Relaxed structures from a DFT study of an O vacancy in a stack of amorphous ZrO2 between TiN(001) electrodes with 5.2 more O per nm²

They can include metastable forms and reference structures, such as a clean host or a free molecule. Learned potentials proposed many of the starting structures, and made any amorphous part.

A periodic cell (N65O115Ti65Zr52), relaxed in r2SCAN:
297
Lattice="10.79 0 0 0 10.79 0 -0.3467 -0.4592 28.3002" pbc="T T T"
Ti 5.856 1.705 0.01
Ti 3.346 3.364 0.004
Ti 6.702 8.282 0.045
N 10.409 0.426 0.106
N 7.947 2.079 0.122
N 1.305 2.944 0.144
N 2.947 5.465 0.114
Ti 5.058 5.861 0.056
N 0.463 7.159 0.095
Ti 2.513 7.529 0.088
N 8.784 8.73 0.142
N 6.269 10.381 0.109
N 3.78 1.271 0.217
N 5.47 3.753 0.157
N 9.627 4.557 0.158
N 7.119 6.234 0.15
N 4.602 7.899 0.245
Ti 4.197 9.942 0.18
N 2.145 9.539 0.266
N 8.366 0.024 2.163
Ti 10.441 0.416 2.175
N 1.709 0.857 2.192
Ti 3.76 1.293 2.237
N 5.872 1.682 2.167
Ti 7.97 2.104 2.203
N 10.024 2.505 2.159
Ti 1.284 2.902 2.215
N 3.371 3.356 2.158
Ti 5.48 3.759 2.23
N 7.54 4.166 2.185
Ti 9.612 4.587 2.196
N 0.883 5.016 2.156
Ti 2.937 5.407 2.232
N 5.039 5.828 2.189
Ti 7.145 6.234 2.242
N 9.195 6.665 2.163
Ti 0.441 7.117 2.203
N 2.533 7.495 2.186
N 6.709 8.322 2.185
Ti 8.812 8.754 2.195
N 0.054 9.166 2.225
N 4.207 9.986 2.24
Ti 6.312 10.406 2.239
Ti 4.624 7.891 2.265
Ti 2.079 9.599 2.269
Ti 8.362 0.03 4.327
N 10.438 0.445 4.304
Ti 5.88 1.684 4.303
N 7.948 2.102 4.306
Ti 10.022 2.514 4.328
N 1.306 2.937 4.325
Ti 3.378 3.354 4.329
N 5.458 3.763 4.325
Ti 7.538 4.169 4.341
N 9.608 4.595 4.311
Ti 0.887 5.016 4.325
N 2.96 5.424 4.327
Ti 5.039 5.843 4.314
N 7.12 6.252 4.338
Ti 9.194 6.67 4.299
N 0.468 7.089 4.325
Ti 2.537 7.499 4.341
Ti 6.709 8.332 4.292
N 8.775 8.742 4.313
Ti 4.217 9.987 4.308
N 6.29 10.403 4.33
Ti 1.715 0.858 4.378
N 3.794 1.274 4.35
N 4.628 7.914 4.358
Ti 0.053 9.164 4.374
N 2.134 9.578 4.37
N 8.357 0.036 6.447
Ti 10.445 0.448 6.417
Ti 7.939 2.109 6.397
Ti 1.317 2.939 6.423
Ti 5.448 3.76 6.413
Ti 9.612 4.618 6.43
Ti 2.963 5.444 6.423
Ti 7.133 6.262 6.433
Ti 0.42 7.075 6.439
Ti 8.732 8.722 6.419
Ti 6.252 10.4 6.437
N 1.733 0.863 6.496
Ti 3.825 1.254 6.47
N 5.88 1.697 6.459
N 10.025 2.524 6.469
N 3.382 3.353 6.487
N 7.53 4.178 6.466
N 0.894 5.014 6.475
N 5.045 5.839 6.468
N 9.177 6.676 6.462
N 2.547 7.506 6.491
Ti 4.677 7.935 6.46
N 6.703 8.329 6.464
N 0.062 9.16 6.477
Ti 2.189 9.587 6.458
N 4.22 9.986 6.48
N 10.414 0.464 8.439
N 9.612 4.583 8.434
N 3.849 1.283 8.507
N 7.963 2.109 8.517
N 5.448 3.773 8.495
N 2.976 5.443 8.507
N 7.121 6.221 8.532
N 0.421 7.08 8.524
N 4.634 7.891 8.451
N 8.765 8.783 8.451
N 6.291 10.445 8.465
Ti 8.361 0.069 8.61
N 1.303 2.941 8.602
Ti 7.555 4.141 8.626
Ti 2.586 7.485 8.645
Ti -0.015 9.149 8.6
Ti 1.708 0.86 8.654
Ti 10.025 2.528 8.658
Ti 3.421 3.369 8.684
Ti 0.86 5.058 8.71
Ti 5.03 5.825 8.742
N 2.177 9.591 8.656
Ti 5.858 1.748 8.822
Ti 9.086 6.719 8.984
Ti 6.742 8.335 9.054
Ti 4.422 9.951 9.063
O 5.61 9.027 10.44
O 8.231 0.13 10.481
O 1.485 0.864 10.495
O 7.608 3.979 10.508
O 2.684 7.669 10.538
O 7.797 7.734 10.496
O -0.008 9.242 10.458
O 6.033 1.917 10.649
O 10.025 2.582 10.612
O 3.327 3.257 10.581
O 0.944 4.906 10.561
O 5.146 5.918 10.586
O 9.292 5.928 10.63
O 3.829 10.532 10.822
Zr 2 9.591 11.051
Zr 1.363 2.905 11.232
Zr 8.182 2.056 11.409
Zr 7.244 5.766 11.496
Zr 9.13 9.513 11.862
Zr 3.859 6.771 12.095
Zr 4.658 2.816 12.23
Zr 10.555 5.738 12.2
Zr 5.328 9.927 12.284
O 9.409 0.635 12.545
O 9.952 7.709 12.484
O 7.249 9.278 12.564
O 2.52 1.925 12.679
O 6.131 4.204 12.664
O 3.607 8.789 12.735
O 5.99 6.925 12.806
O 0.954 9.897 12.796
O 3.591 4.81 12.874
O 1.682 6.769 12.867
O 5.694 1.035 12.984
O 0.833 4.083 12.959
O 8.654 5.255 12.995
O 8.251 2.589 13.461
Zr 1.813 0.536 13.953
Zr 0.246 8.232 14.158
O 9.176 9.379 14.163
O 4.547 2.941 14.265
Zr 2.012 5.288 14.301
O 3.886 6.73 14.261
O 3.701 0.104 14.36
Zr 5.246 5.057 14.422
Zr 7.23 8.092 14.373
O 5.628 9.249 14.423
Zr 9.08 0.959 14.525
O 0.012 6.142 14.488
O 0.344 1.589 14.74
Zr 8.24 4.248 14.841
O 7.007 6.071 14.944
Zr 3.686 8.761 15.001
Zr 5.278 1.192 15.111
O 1.729 9.421 15.16
O 7.26 0.814 15.696
O 6.502 3.726 15.771
O 9.182 2.688 15.932
O 2.047 6.706 15.946
O 1.034 4.203 16.035
O 10.506 8.149 16.108
O 4.242 5.005 16.279
O 9.752 0.188 16.415
O 9.073 5.391 16.422
O 7.227 8.165 16.526
O 4.471 7.802 16.594
O 4.301 2.15 16.683
Zr 0.355 2.454 16.713
Zr 0.161 6.18 16.699
O 4.577 10.397 16.661
O 1.523 0.649 17.001
Zr 0.354 9.658 17.345
Zr 8.285 1.026 17.566
Zr 5.339 3.673 17.618
Zr 3.316 6.366 17.561
Zr 8.006 6.548 17.747
Zr 5.67 8.973 17.807
Zr 3.358 0.821 18.006
O 9.888 7.32 18.254
O 1.992 8.858 18.277
O 9.812 2.245 18.416
O 7.103 2.592 18.394
O 1.373 5.961 18.404
O 7.011 -0.253 18.488
O 1.64 2.634 18.619
O 6.508 5.368 18.556
O 3.91 4.751 18.723
O 10.097 10.397 18.938
O 4.412 7.54 19.058
O 7.114 7.921 19.125
O 4.453 2.174 19.169
O 9.178 5.171 19.171
O 4.5 10.224 19.188
O 2.186 0.37 19.839
Zr 0.246 1.342 19.869
Zr 8.162 3.628 19.928
Zr 2.857 3.623 20.044
Zr -0.009 6.462 19.962
Zr 3.003 8.991 20.047
Zr 5.977 0.827 20.215
Zr 5.888 6.589 20.423
Zr 8.219 9.273 20.517
O 8.132 0.613 20.654
O 9.972 8.152 20.779
O 1.619 7.638 20.925
O 6.494 2.639 20.997
O 9.598 2.732 21.103
O 1.741 5.083 21.094
O 6.304 9.747 21.105
O 1.324 2.563 21.242
O 7.242 5.006 21.227
O 4.572 5.278 21.384
O 10 5.497 21.638
O 7.294 7.501 21.585
O 4.361 7.825 21.589
O 0.182 0.252 21.69
O 3.728 2.89 21.662
O 4.657 0.599 21.819
O 2.678 9.775 21.943
Zr 2.632 1.073 22.03
Zr 0.488 8.913 22.349
Zr 5.609 3.719 22.449
Zr 2.898 6.325 22.354
Zr 9.037 1.073 22.519
Zr 0.318 4.034 22.491
O 8.89 9.688 22.47
Zr 5.014 9.531 22.709
Zr 8.264 6.156 22.77
O 7.727 2.389 23.459
O 1.958 7.757 23.517
O 10.014 7.597 23.575
O 10.381 2.46 23.667
O 6.696 5.077 23.735
O 2.126 1.78 23.848
O 1.499 5.111 23.789
O 3.977 5.677 23.997
O 6.616 9.908 23.996
O 1.04 10.046 24.038
O 4.877 2.827 24.058
O 9.546 4.907 24.066
O 7.528 7.371 24.283
O 3.94 -0.236 24.356
O 9.413 0.259 24.428
O 4.651 8.199 24.41
Zr 8.603 9.144 24.527
Zr 5.71 6.509 24.944
Zr 0.46 1.02 24.983
Zr 8.622 3.288 24.953
Zr 2.44 8.987 25.1
Zr 3.797 1.722 25.201
Zr -0.263 6.416 25.345
Zr 2.735 5.15 25.618
Zr 5.653 9.794 25.817
O 9.949 8.274 26.038
O 1.975 7.101 26.178
O 2.007 1.122 26.317
O 9.827 2.159 26.292
O 0.707 4.768 26.332
O 7.763 10.074 26.339
O 5.337 0.999 26.413
O 3.177 3.334 26.368
O 7.236 3.628 26.35
O 8.946 5.896 26.423
O 4.623 5.608 26.452
O 6.197 7.87 26.492
O 0.838 9.93 26.532
O 3.758 9.409 26.618
Ti -0.237 8.807 27.801
Ti 1.445 0.328 27.983
Ti 7.171 3.692 28.129
Ti 7.989 10.318 28.144
Ti 9.696 2.068 28.177
Ti 0.539 4.539 28.195
Ti 8.835 6.212 28.213

A periodic cell (N65O115Ti65Zr52), relaxed in r2SCAN:
297
Lattice="10.79 0 0 0 10.79 0 -0.3467 -0.4592 28.3002" pbc="T T T"
Ti 5.883 1.676 0.02
Ti 3.372 3.333 0.005
Ti 5.085 5.834 0.038
Ti 6.728 8.253 0.032
N 10.434 0.393 0.125
N 7.973 2.053 0.133
N 2.979 5.437 0.121
N 0.492 7.13 0.111
Ti 2.54 7.497 0.095
N 6.295 10.35 0.117
N 3.809 1.24 0.228
N 1.335 2.914 0.159
N 5.499 3.725 0.165
N 9.654 4.526 0.17
N 7.145 6.207 0.162
N 4.633 7.867 0.248
N 8.809 8.702 0.154
Ti 4.225 9.914 0.186
N 2.17 9.51 0.274
N 8.39 -0.004 2.177
Ti 10.467 0.385 2.188
N 1.736 0.829 2.204
Ti 3.787 1.266 2.247
N 5.899 1.654 2.179
Ti 7.996 2.076 2.216
N 10.051 2.476 2.172
Ti 1.311 2.873 2.227
N 3.4 3.328 2.167
Ti 5.509 3.737 2.236
N 7.566 4.139 2.199
Ti 9.635 4.559 2.212
N 0.912 4.988 2.167
Ti 2.97 5.378 2.24
N 5.067 5.801 2.194
N 9.221 6.637 2.181
Ti 0.469 7.091 2.215
N 2.561 7.468 2.193
N 6.735 8.294 2.191
Ti 8.835 8.725 2.206
N 0.079 9.137 2.241
N 4.234 9.957 2.249
Ti 6.337 10.372 2.247
Ti 7.167 6.209 2.252
Ti 4.654 7.858 2.268
Ti 2.107 9.572 2.276
Ti 8.381 0.001 4.342
N 10.462 0.417 4.318
Ti 5.904 1.655 4.315
N 7.972 2.075 4.318
Ti 10.048 2.485 4.343
N 1.334 2.908 4.334
Ti 3.409 3.325 4.34
N 5.484 3.737 4.337
N 9.634 4.566 4.317
Ti 0.919 4.99 4.334
N 2.989 5.397 4.334
Ti 5.064 5.82 4.327
Ti 9.221 6.641 4.327
N 0.496 7.062 4.329
Ti 6.733 8.309 4.304
N 8.798 8.714 4.33
Ti 4.246 9.962 4.319
N 6.315 10.377 4.345
Ti 1.746 0.828 4.389
N 3.821 1.246 4.363
Ti 7.559 4.142 4.358
N 7.145 6.226 4.353
Ti 2.566 7.478 4.35
N 4.654 7.888 4.367
Ti 0.075 9.137 4.388
N 2.159 9.552 4.38
Ti 10.469 0.419 6.431
Ti 7.956 2.083 6.41
Ti 1.35 2.91 6.429
Ti 5.475 3.74 6.428
Ti 9.637 4.58 6.418
Ti 3.001 5.415 6.427
Ti 7.14 6.248 6.45
Ti 0.465 7.052 6.429
N 6.723 8.306 6.448
Ti 8.744 8.701 6.442
N 8.377 0.009 6.464
N 1.757 0.837 6.51
Ti 3.851 1.235 6.486
N 5.905 1.673 6.47
N 10.049 2.497 6.479
N 3.412 3.328 6.499
N 7.552 4.159 6.485
N 0.927 4.986 6.476
N 5.072 5.817 6.486
N 9.205 6.646 6.489
N 2.574 7.483 6.496
Ti 4.703 7.911 6.487
N 0.081 9.131 6.493
Ti 2.207 9.57 6.472
N 4.243 9.964 6.5
Ti 6.277 10.367 6.466
N 10.434 0.432 8.448
N 9.647 4.555 8.434
N 3.872 1.272 8.521
N 7.985 2.091 8.539
N 5.474 3.759 8.52
N 3.007 5.42 8.519
N 0.481 7.052 8.513
N 4.645 7.861 8.465
N 8.774 8.728 8.499
N 6.318 10.433 8.489
Ti 8.377 0.049 8.624
Ti 10.042 2.525 8.636
N 1.333 2.918 8.611
N 7.142 6.22 8.599
Ti 2.585 7.469 8.647
Ti -0.008 9.114 8.619
Ti 1.713 0.834 8.681
Ti 3.456 3.333 8.7
Ti 7.556 4.13 8.65
Ti 0.936 5.02 8.705
N 2.188 9.574 8.669
Ti 5.044 5.824 8.762
Ti 9.241 6.571 8.805
Ti 5.897 1.729 8.857
Ti 4.423 9.948 9.064
Ti 6.812 8.282 9.197
O 8.289 0.136 10.491
O 1.453 0.853 10.512
O 7.645 4.013 10.534
O 5.521 9.062 10.453
O -0.013 9.191 10.481
O 10.047 2.604 10.6
O 3.331 3.262 10.602
O 0.935 4.919 10.56
O 5.141 5.951 10.624
O 9.312 6.082 10.566
O 2.656 7.65 10.553
O 6.081 1.915 10.675
O 7.622 7.819 10.723
O 3.778 10.579 10.809
Zr 1.99 9.576 11.082
Zr 1.348 2.917 11.233
Zr 8.223 2.079 11.395
Zr 7.234 5.828 11.478
Zr 9.171 9.556 11.899
Zr 3.829 6.826 12.111
Zr 10.535 5.772 12.187
Zr 4.646 2.92 12.268
Zr 5.261 10.028 12.258
O 9.489 0.681 12.547
O 9.831 7.71 12.598
O 7.227 9.504 12.594
O 2.442 1.963 12.705
O 6.127 4.289 12.712
O 3.539 8.855 12.715
O 0.883 9.851 12.806
O 3.567 4.894 12.888
O 1.597 6.806 12.913
O 5.992 6.945 12.901
O 5.541 1.132 12.992
O 0.797 4.121 12.958
O 8.634 5.276 12.962
O 8.244 2.6 13.437
Zr 1.701 0.555 13.926
Zr 0.183 8.174 14.248
O 9.148 9.457 14.211
O 4.486 3.048 14.289
Zr 1.966 5.297 14.336
O 3.839 6.827 14.265
Zr 7.188 8.277 14.334
O 3.568 0.165 14.387
Zr 5.264 5.203 14.434
O 5.528 9.37 14.366
Zr 9.06 0.968 14.515
O -0.06 6.092 14.54
O 0.28 1.614 14.773
Zr 8.253 4.287 14.822
Zr 3.63 8.839 15.01
Zr 5.164 1.253 15.097
O 7.076 6.279 15.123
O 1.625 9.428 15.194
O 7.175 0.897 15.59
O 6.499 3.86 15.72
O 9.122 2.701 15.941
O 1.969 6.71 15.948
O 0.999 4.183 16.086
O 10.415 8.088 16.221
O 4.229 5.096 16.255
O 7.169 8.503 16.437
O 9.69 0.227 16.493
O 9.018 5.312 16.473
O 4.48 7.889 16.57
O 4.332 2.243 16.714
O 4.495 10.486 16.65
Zr 0.321 2.425 16.778
Zr 0.094 6.078 16.797
O 1.557 0.696 16.94
Zr 0.433 9.697 17.283
Zr 8.134 1.209 17.427
Zr 7.839 6.769 17.367
Zr 3.301 6.466 17.544
Zr 5.354 3.79 17.605
Zr 5.599 9.121 17.83
Zr 3.346 0.917 18.042
O 2.094 8.889 18.194
O 6.503 5.585 18.341
O 9.656 7.064 18.328
O 6.888 -0.03 18.403
O 7.157 2.814 18.368
O 1.425 6.088 18.421
O 9.783 2.09 18.452
O 1.696 2.603 18.599
O 3.921 4.834 18.718
O 4.404 7.613 19.041
O 7.095 8.044 19.033
O 10.422 10.244 19.018
O 4.494 2.254 19.197
O 9.881 4.694 19.157
O 4.485 10.302 19.213
O 2.226 0.386 19.882
Zr 0.233 1.229 19.926
Zr 8.42 3.627 19.887
Zr 2.877 3.635 20.018
Zr 0.017 6.371 19.971
Zr 2.999 8.999 20.037
Zr 6.029 0.861 20.247
Zr 5.934 6.589 20.305
O 8.222 0.499 20.631
Zr 8.22 9.181 20.565
O 1.607 7.685 20.907
O 9.905 8.011 20.858
O 7.43 5.097 20.955
O 6.636 2.61 21.057
O 1.808 5.099 21.102
O 6.298 9.762 21.086
O 1.364 2.549 21.233
O 9.645 2.607 21.178
O 4.689 5.279 21.345
O 7.223 7.51 21.585
O 4.358 7.813 21.554
O 3.749 2.926 21.66
O 10.044 5.414 21.675
O 0.208 0.185 21.751
O 4.732 0.655 21.881
Zr 2.698 1.078 22.015
O 2.799 9.788 21.967
Zr 2.99 6.328 22.323
Zr 5.62 3.663 22.434
Zr 0.487 8.853 22.369
Zr 9.04 1.013 22.548
Zr 0.378 3.967 22.519
O 8.895 9.626 22.511
Zr 8.314 6.153 22.693
Zr 5.019 9.52 22.686
O 7.765 2.306 23.539
O 1.997 7.705 23.494
O 6.712 5.082 23.571
O 10.052 7.55 23.589
O 10.419 2.418 23.709
O 2.166 1.73 23.849
O 1.511 5.052 23.828
O 4.006 5.625 23.971
O 6.637 9.857 24.007
O 4.896 2.812 24.062
O 9.534 4.881 24.083
O 1.094 9.977 24.055
O 7.576 7.309 24.271
O 3.996 -0.273 24.391
O 9.47 0.189 24.448
O 4.666 8.147 24.389
Zr 8.615 9.099 24.56
Zr 5.747 6.474 24.9
Zr 0.507 0.954 24.989
Zr 8.688 3.236 24.982
Zr 2.496 8.924 25.087
Zr 3.829 1.692 25.207
Zr -0.252 6.361 25.341
Zr 2.759 5.117 25.607
Zr 5.674 9.77 25.817
O 9.978 8.231 26.051
O 2.01 7.062 26.178
O 2.048 1.096 26.332
O 9.872 2.099 26.319
O 7.268 3.62 26.349
O 5.367 0.975 26.425
O 3.207 3.308 26.375
O 0.728 4.734 26.351
O 4.666 5.581 26.432
O 8.966 5.869 26.446
O 7.787 10.054 26.353
O 6.232 7.836 26.475
O 0.855 9.914 26.544
O 3.788 9.359 26.626
Ti -0.209 8.78 27.802
Ti 1.473 0.301 27.992
Ti 7.203 3.664 28.127
Ti 9.726 2.035 28.196
Ti 0.565 4.511 28.209
Ti 8.864 6.183 28.224
Ti 8.014 10.291 28.156

A periodic cell (N65O115Ti65Zr52), relaxed in r2SCAN:
297
Lattice="10.79 0 0 0 10.79 0 -0.3467 -0.4592 28.3002" pbc="T T T"
Ti 5.87 1.693 0.023
Ti 3.36 3.35 0.006
Ti 5.074 5.85 0.047
Ti 6.715 8.27 0.036
N 10.42 0.412 0.131
N 7.96 2.071 0.135
N 2.965 5.452 0.125
N 0.481 7.147 0.109
Ti 2.527 7.513 0.097
N 6.282 10.366 0.119
N 3.797 1.258 0.231
N 1.322 2.93 0.161
N 5.487 3.741 0.167
N 9.641 4.54 0.171
N 7.131 6.223 0.163
N 8.796 8.72 0.155
Ti 4.213 9.928 0.188
N 4.619 7.884 0.251
N 2.158 9.527 0.275
N 8.376 0.014 2.179
Ti 10.453 0.404 2.19
N 1.722 0.846 2.207
Ti 3.774 1.282 2.25
N 5.885 1.672 2.181
Ti 7.981 2.095 2.218
N 10.037 2.494 2.177
Ti 1.298 2.892 2.231
N 3.385 3.345 2.171
Ti 5.494 3.752 2.24
N 7.553 4.156 2.2
Ti 9.622 4.575 2.211
N 0.897 5.005 2.171
Ti 2.955 5.395 2.243
N 5.052 5.818 2.198
N 9.207 6.654 2.177
Ti 0.456 7.107 2.216
N 2.546 7.484 2.196
N 6.72 8.311 2.194
Ti 8.822 8.743 2.209
N 0.066 9.155 2.242
Ti 7.153 6.224 2.252
Ti 4.639 7.878 2.275
Ti 2.092 9.589 2.279
N 4.219 9.974 2.251
Ti 6.323 10.392 2.252
Ti 8.371 0.021 4.342
N 10.449 0.437 4.319
Ti 5.89 1.676 4.317
N 7.958 2.094 4.321
Ti 10.033 2.506 4.348
N 1.317 2.928 4.339
Ti 3.39 3.346 4.345
N 5.469 3.755 4.339
N 9.618 4.587 4.325
Ti 0.899 5.008 4.338
N 2.972 5.415 4.34
Ti 5.05 5.834 4.328
Ti 9.204 6.661 4.312
N 0.479 7.08 4.338
Ti 6.718 8.324 4.307
N 8.784 8.733 4.327
Ti 4.228 9.978 4.322
N 6.3 10.395 4.345
Ti 1.728 0.85 4.392
N 3.805 1.266 4.364
Ti 7.548 4.161 4.358
N 7.13 6.244 4.352
Ti 2.549 7.49 4.355
N 4.638 7.905 4.369
Ti 0.063 9.155 4.39
N 2.145 9.57 4.381
Ti 10.453 0.44 6.431
Ti 7.944 2.104 6.414
Ti 1.328 2.934 6.438
Ti 5.456 3.756 6.431
Ti 9.619 4.615 6.444
Ti 2.974 5.436 6.438
Ti 7.139 6.255 6.449
Ti 8.739 8.714 6.434
N 8.365 0.03 6.462
N 1.742 0.857 6.511
Ti 3.835 1.251 6.486
N 5.889 1.692 6.474
N 10.034 2.519 6.486
N 3.392 3.348 6.503
N 7.538 4.173 6.484
N 0.903 5.008 6.489
N 5.053 5.832 6.485
N 9.184 6.67 6.476
Ti 0.429 7.067 6.451
N 2.555 7.499 6.505
Ti 4.686 7.926 6.474
N 6.71 8.322 6.479
N 0.07 9.152 6.492
Ti 2.196 9.582 6.472
N 4.229 9.98 6.501
Ti 6.262 10.394 6.454
N 10.423 0.456 8.454
N 3.855 1.283 8.52
N 7.971 2.108 8.538
N 5.455 3.772 8.519
N 9.618 4.586 8.452
N 2.984 5.438 8.526
N 0.429 7.074 8.535
N 4.636 7.882 8.464
N 8.77 8.773 8.468
N 6.3 10.442 8.481
Ti 8.371 0.064 8.625
N 1.312 2.938 8.619
Ti 7.559 4.142 8.643
N 7.125 6.218 8.552
Ti -0.007 9.141 8.604
Ti 1.709 0.853 8.672
Ti 10.034 2.528 8.653
Ti 3.428 3.365 8.699
Ti 0.867 5.056 8.73
Ti 2.587 7.48 8.652
N 2.178 9.586 8.667
Ti 5.87 1.744 8.846
Ti 5.033 5.827 8.771
Ti 9.098 6.71 8.996
Ti 6.745 8.331 9.071
Ti 4.415 9.95 9.055
O 5.593 9.026 10.445
O 8.266 0.135 10.494
O 1.474 0.857 10.512
O 7.612 3.994 10.537
O 7.773 7.732 10.524
O -0.007 9.209 10.477
O 10.038 2.598 10.616
O 3.327 3.266 10.606
O 0.946 4.916 10.583
O 5.148 5.952 10.626
O 2.659 7.66 10.558
O 6.054 1.916 10.666
O 9.305 5.947 10.656
O 3.815 10.545 10.805
Zr 1.995 9.589 11.078
Zr 1.357 2.91 11.242
Zr 8.208 2.069 11.403
Zr 7.253 5.788 11.513
Zr 9.184 9.538 11.885
Zr 3.826 6.804 12.113
Zr 10.554 5.74 12.236
Zr 5.309 9.984 12.249
Zr 4.655 2.878 12.259
O 9.472 0.656 12.544
O 7.255 9.367 12.546
O 9.893 7.702 12.575
O 2.476 1.937 12.702
O 6.137 4.25 12.714
O 3.586 8.831 12.719
O 0.92 9.862 12.816
O 3.591 4.865 12.906
O 1.642 6.782 12.921
O 6.03 6.91 12.906
O 5.608 1.088 12.98
O 0.83 4.095 12.985
O 8.636 5.27 13.027
O 8.265 2.587 13.449
Zr 1.744 0.549 13.954
Zr 0.215 8.174 14.242
O 9.165 9.428 14.204
O 4.511 2.997 14.281
O 3.873 6.806 14.269
Zr 7.219 8.227 14.341
O 3.618 0.14 14.374
Zr 5.276 5.165 14.436
Zr 2.004 5.282 14.356
O 5.581 9.347 14.364
Zr 9.088 0.952 14.517
O -0.025 6.094 14.543
O 0.297 1.614 14.76
Zr 8.258 4.253 14.85
Zr 3.675 8.82 15.01
Zr 5.207 1.223 15.092
O 7.068 6.242 15.155
O 1.671 9.408 15.188
O 7.212 0.868 15.599
O 6.501 3.817 15.734
O 9.142 2.679 15.955
O 1.997 6.699 15.956
O 1.017 4.175 16.095
O 4.221 5.053 16.247
O 10.452 8.087 16.216
O 7.199 8.469 16.449
O 9.727 0.211 16.486
O 9.044 5.298 16.474
O 4.514 7.853 16.572
O 4.521 10.448 16.643
O 4.353 2.203 16.709
Zr 0.343 2.414 16.777
Zr 0.115 6.08 16.795
O 1.595 0.69 16.9
Zr 0.468 9.69 17.275
Zr 8.166 1.174 17.439
Zr 7.849 6.735 17.382
Zr 3.322 6.441 17.546
Zr 5.361 3.751 17.611
Zr 5.62 9.092 17.833
Zr 3.364 0.888 18.036
O 2.13 8.901 18.191
O 9.674 7.056 18.322
O 6.918 -0.071 18.408
O 7.165 2.77 18.37
O 6.52 5.541 18.362
O 1.438 6.083 18.424
O 9.803 2.079 18.453
O 1.704 2.578 18.598
O 3.931 4.809 18.718
O 4.416 7.591 19.046
O 7.105 8.01 19.041
O 10.454 10.243 19.005
O 4.507 2.235 19.187
O 9.868 4.691 19.176
O 4.506 10.283 19.211
O 2.246 0.377 19.888
Zr 0.247 1.221 19.93
Zr 8.413 3.608 19.891
Zr 2.884 3.617 20.019
Zr 0.025 6.36 19.975
Zr 3.015 8.986 20.045
Zr 6.043 0.843 20.24
Zr 5.942 6.569 20.317
O 8.233 0.486 20.624
Zr 8.224 9.166 20.569
O 1.618 7.678 20.907
O 9.918 8.008 20.854
O 6.643 2.593 21.049
O 7.43 5.069 20.987
O 1.813 5.087 21.093
O 6.307 9.746 21.089
O 1.373 2.538 21.238
O 9.651 2.598 21.177
O 4.695 5.264 21.356
O 7.238 7.492 21.587
O 4.37 7.801 21.559
O 3.765 2.91 21.652
O 10.057 5.416 21.691
O 0.212 0.172 21.751
O 4.748 0.646 21.877
Zr 2.713 1.07 22.021
O 2.817 9.78 21.974
Zr 2.991 6.315 22.324
Zr 5.642 3.651 22.436
Zr 0.486 8.843 22.373
Zr 9.042 1.008 22.545
Zr 0.386 3.957 22.522
O 8.895 9.619 22.512
Zr 8.318 6.14 22.711
Zr 5.023 9.515 22.689
O 7.758 2.309 23.526
O 1.996 7.696 23.491
O 6.715 5.073 23.593
O 10.048 7.55 23.6
O 10.413 2.414 23.707
O 2.161 1.728 23.848
O 1.533 5.033 23.817
O 4.01 5.639 23.98
O 6.635 9.861 24.01
O 4.892 2.812 24.059
O 9.537 4.88 24.1
O 1.096 9.971 24.058
O 7.569 7.313 24.272
O 3.997 -0.26 24.388
O 9.465 0.19 24.446
O 4.656 8.158 24.398
Zr 8.607 9.103 24.564
Zr 5.744 6.478 24.91
Zr 0.504 0.952 24.992
Zr 8.678 3.234 24.979
Zr 2.505 8.921 25.078
Zr 3.82 1.703 25.21
Zr -0.269 6.373 25.365
Zr 2.753 5.129 25.608
Zr 5.667 9.785 25.82
O 9.967 8.25 26.058
O 2.004 7.076 26.18
O 2.039 1.115 26.337
O 9.862 2.105 26.318
O 7.263 3.629 26.348
O 5.358 0.989 26.428
O 3.202 3.323 26.376
O 0.72 4.747 26.352
O 4.657 5.594 26.439
O 7.777 10.07 26.356
O 8.947 5.89 26.455
O 6.224 7.851 26.478
O 0.836 9.941 26.549
O 3.776 9.377 26.627
Ti -0.222 8.801 27.807
Ti 1.46 0.321 27.996
Ti 7.19 3.679 28.126
Ti 9.713 2.05 28.196
Ti 0.554 4.524 28.212
Ti 8.849 6.204 28.239
Ti 8 10.307 28.16
